Relaxed point defects in SiC (P63mc)

Each is one defect in a periodic cell, named by the atoms that it adds and removes. Nearby atoms may have rearranged, and its site needn't be the most stable one. Unless it was free, the lattice is the bulk crystal's, which may come from another functional.

Te in place of one Si atom (C48Si47Te, charge +2), loosely relaxed in HSE06:
96
Lattice="0 0 10.0763 9.2329 5.3306 0 0 10.6612 0" pbc="T T T"
C 1.662 2.736 1.834
C 7.572 8.064 1.834
C 9.231 15.851 1.834
C -0.001 5.324 1.889
C 3.093 5.341 1.883
C 6.158 5.332 1.89
C 1.539 7.974 1.882
C 4.598 8.005 1.882
C 3.072 10.664 1.889
C 6.137 10.672 1.882
C 4.636 13.335 1.882
C 7.693 13.307 1.882
Si 4.615 4.442 2.524
Si 1.563 4.506 2.53
Si 3.075 7.106 2.52
Si 6.084 7.095 2.529
Te 9.232 7.107 2.516
Si 1.58 9.717 2.529
Si 4.613 9.773 2.523
Si 7.667 9.836 2.529
Si 3.147 12.427 2.53
Si 6.154 12.437 2.52
Si 9.231 12.435 2.524
Si 7.648 15.049 2.53
C 3.077 1.777 4.414
C 1.538 4.442 4.414
C 4.616 4.442 4.414
C 7.693 4.441 4.414
C -0.001 7.105 4.413
C 3.076 7.107 4.409
C 6.153 7.107 4.413
C 1.538 9.772 4.413
C 4.614 9.773 4.413
C 7.693 9.771 4.413
C 6.155 12.437 4.409
C 9.232 7.107 4.562
Si -0.001 5.336 5.046
Si 3.086 5.337 5.043
Si 6.15 5.327 5.046
Si 1.54 7.985 5.043
Si 4.605 8 5.042
Si 3.082 10.658 5.046
Si 6.146 10.667 5.042
Si 4.627 13.33 5.042
Si 7.693 13.315 5.043
Si 1.589 2.694 5.086
Si 7.642 8.024 5.086
Si 0 10.602 5.086
C 1.546 2.669 6.948
C 0.001 5.328 6.927
C 3.08 5.332 6.924
C 6.155 5.33 6.927
C 1.54 7.992 6.924
C 4.613 7.996 6.924
C 7.686 7.999 6.948
C 0 10.653 6.948
C 3.077 10.662 6.927
C 6.153 10.663 6.923
C 4.62 13.327 6.924
C 7.694 13.323 6.924
Si 0 3.562 7.557
Si 3.097 3.563 7.555
Si 1.542 6.217 7.555
Si 4.617 6.222 7.554
Si 7.686 6.214 7.557
Si 0.002 8.863 7.555
Si 3.076 8.884 7.554
Si 6.137 8.895 7.554
Si 1.547 11.545 7.557
Si 7.693 11.547 7.554
Si 4.617 11.553 7.554
Si 6.16 14.213 7.555
C 3.098 3.565 9.443
C 1.542 6.215 9.45
C 4.62 6.222 9.449
C 0.002 8.863 9.443
C 3.074 8.885 9.45
C 6.137 8.896 9.442
C 7.694 11.546 9.449
C 4.615 11.554 9.45
C 6.162 14.216 9.45
C 0.001 3.554 9.456
C 7.694 6.218 9.456
C 1.541 11.55 9.456
Si 1.564 2.68 10.002
Si 7.669 8.009 10.002
Si 0 10.633 10.001
Si 0 5.337 10.07
Si 3.083 5.339 10.068
Si 6.148 5.327 10.07
Si 1.544 7.986 10.068
Si 4.607 7.996 10.067
Si 3.085 10.658 10.069
Si 6.15 10.669 10.067
Si 4.627 13.328 10.068
Si 7.69 13.318 10.067

Te in place of one Si atom (C48Si47Te, charge +1, atomic moments summing to 0.4 μB), loosely relaxed in HSE06:
96
Lattice="0 0 10.0763 9.2329 5.3306 0 0 10.6612 0" pbc="T T T"
C 1.739 2.776 1.849
C 3.103 5.346 1.879
C 6.167 5.333 1.891
C 1.547 7.955 1.879
C 4.584 8.004 1.877
C 7.482 8.124 1.851
C 0.009 10.41 1.852
C 9.232 10.647 1.89
C 3.068 10.662 1.89
C 6.126 10.684 1.878
C 4.645 13.335 1.879
C 7.687 13.289 1.878
Te 9.226 7.1 2.36
Si 4.619 4.44 2.52
Si 1.576 4.504 2.532
Si 3.078 7.101 2.511
Si 6.074 7.105 2.533
Si 1.58 9.696 2.535
Si 4.61 9.772 2.517
Si 7.65 9.842 2.534
Si 3.152 12.433 2.533
Si 6.152 12.436 2.511
Si 9.231 12.428 2.518
Si 7.655 15.029 2.534
C 1.54 4.444 4.415
C 4.615 4.438 4.412
C 3.077 7.102 4.405
C 6.146 7.101 4.416
C 1.543 9.76 4.417
C 4.614 9.769 4.411
C 7.689 9.777 4.417
C 3.083 12.432 4.415
C 6.154 12.434 4.405
C 9.232 12.432 4.41
C 7.688 15.092 4.416
C 9.23 7.101 4.474
Si 1.568 2.678 5.05
Si -0.001 5.331 5.043
Si 3.085 5.333 5.039
Si 6.15 5.324 5.043
Si 1.541 7.98 5.039
Si 4.606 7.995 5.038
Si 3.081 10.654 5.043
Si 6.146 10.664 5.039
Si 4.625 13.325 5.039
Si 7.692 13.311 5.038
Si 7.661 8.01 5.05
Si 0 10.619 5.051
C 1.54 2.662 6.93
C -0.001 5.323 6.926
C 3.082 5.33 6.92
C 6.158 5.328 6.927
C 1.541 7.985 6.92
C 4.61 7.993 6.92
C 7.691 7.993 6.93
C 0 10.654 6.932
C 3.074 10.658 6.926
C 6.15 10.662 6.92
C 4.622 13.324 6.92
C 7.691 13.316 6.92
Si 3.092 3.558 7.544
Si 0.001 8.862 7.544
Si 6.141 8.89 7.544
Si 0 3.553 7.56
Si 1.541 6.21 7.553
Si 4.619 6.219 7.554
Si 7.692 6.214 7.56
Si 3.074 8.88 7.553
Si 1.543 11.544 7.559
Si 4.614 11.55 7.553
Si 7.693 11.542 7.554
Si 6.16 14.211 7.554
C 3.103 3.565 9.429
C 1.542 6.209 9.446
C 4.624 6.221 9.448
C 0.002 8.852 9.428
C 3.071 8.882 9.446
C 6.131 8.897 9.429
C 7.693 11.54 9.447
C 4.611 11.553 9.446
C 6.164 14.215 9.448
C 0 3.552 9.465
C 7.696 6.216 9.466
C 1.54 11.546 9.464
Si 1.571 2.681 10.023
Si 7.66 8.013 10.028
Si 0.001 10.618 10.028
Si 0 5.333 10.072
Si 3.086 5.336 10.065
Si 6.153 5.326 10.073
Si 1.543 7.98 10.067
Si 4.604 7.996 10.065
Si 3.082 10.654 10.072
Si 6.145 10.668 10.066
Si 4.628 13.326 10.065
Si 7.691 13.312 10.065

Te in place of one Si atom (C48Si47Te), relaxed in HSE06:
96
Lattice="0 0 10.0763 9.2329 5.3306 0 0 10.6612 0" pbc="T T T"
Si 0.001 5.334 0.005
Si 6.154 5.33 0.005
Si 3.081 10.659 0.005
C 1.791 2.809 1.878
C 0 5.322 1.9
C 6.168 5.337 1.901
C 3.109 5.357 1.885
C 1.553 7.951 1.885
C 4.572 8.007 1.883
C 7.432 8.158 1.885
C 0.011 10.355 1.884
C 3.071 10.664 1.899
C 6.123 10.697 1.884
C 4.655 13.339 1.885
C 7.683 13.283 1.883
Te 9.228 7.105 2.174
Si 4.619 4.443 2.523
Si 1.584 4.506 2.541
Si -0.001 7.104 2.52
Si 3.078 7.104 2.513
Si 6.068 7.118 2.542
Si 1.578 9.692 2.544
Si 4.614 9.773 2.519
Si 7.642 9.847 2.545
Si 3.156 12.444 2.542
Si 6.153 12.439 2.513
Si 7.661 15.025 2.542
C 4.612 4.439 4.417
C 1.54 4.452 4.424
C -0.001 7.11 4.416
C 3.077 7.106 4.411
C 6.142 7.103 4.425
C 9.228 7.105 4.41
C 1.547 9.762 4.426
C 4.618 9.77 4.416
C 7.69 9.785 4.427
C 3.087 12.434 4.424
C 6.154 12.438 4.411
C 7.684 15.094 4.424
Si 1.548 2.67 5.03
Si -0.001 5.337 5.046
Si 3.082 5.336 5.045
Si 6.149 5.326 5.046
Si 1.541 7.987 5.046
Si 4.608 7.997 5.045
Si 7.681 8.003 5.032
Si 0 10.647 5.032
Si 3.084 10.657 5.046
Si 6.149 10.667 5.046
Si 4.623 13.327 5.045
Si 7.691 13.318 5.045
C -0.001 -0.001 6.927
C 1.537 2.664 6.925
C 0 5.332 6.93
C 3.08 5.334 6.927
C 6.154 5.329 6.929
C 1.541 7.99 6.928
C 4.611 7.996 6.928
C 7.693 7.995 6.927
C 3.079 10.66 6.929
C 6.152 10.665 6.928
C 4.621 13.326 6.927
C 7.692 13.321 6.928
Si 0 3.558 7.563
Si 3.086 3.558 7.551
Si 1.54 6.216 7.562
Si 4.618 6.221 7.562
Si 7.69 6.216 7.563
Si 0.001 8.874 7.554
Si 3.075 8.884 7.562
Si 6.147 8.889 7.554
Si 1.543 11.546 7.562
Si 7.694 11.547 7.562
Si 4.615 11.551 7.562
Si 6.158 14.215 7.562
C 3.096 3.564 9.434
C 0.003 8.864 9.437
C 6.139 8.896 9.437
C 0.001 3.565 9.463
C 1.543 6.213 9.454
C 4.622 6.224 9.455
C 7.687 6.214 9.463
C 3.072 8.886 9.454
C 1.549 11.545 9.463
C 7.693 11.544 9.454
C 4.613 11.555 9.454
C 6.163 14.217 9.455
Si 1.558 2.676 10.058
Si 3.085 5.335 10.074
Si 1.541 7.986 10.075
Si 4.608 8.001 10.074
Si 7.677 8.007 10.065
Si 0.001 10.641 10.064
Si 6.147 10.668 10.075
Si 4.624 13.329 10.074
Si 7.694 13.317 10.074
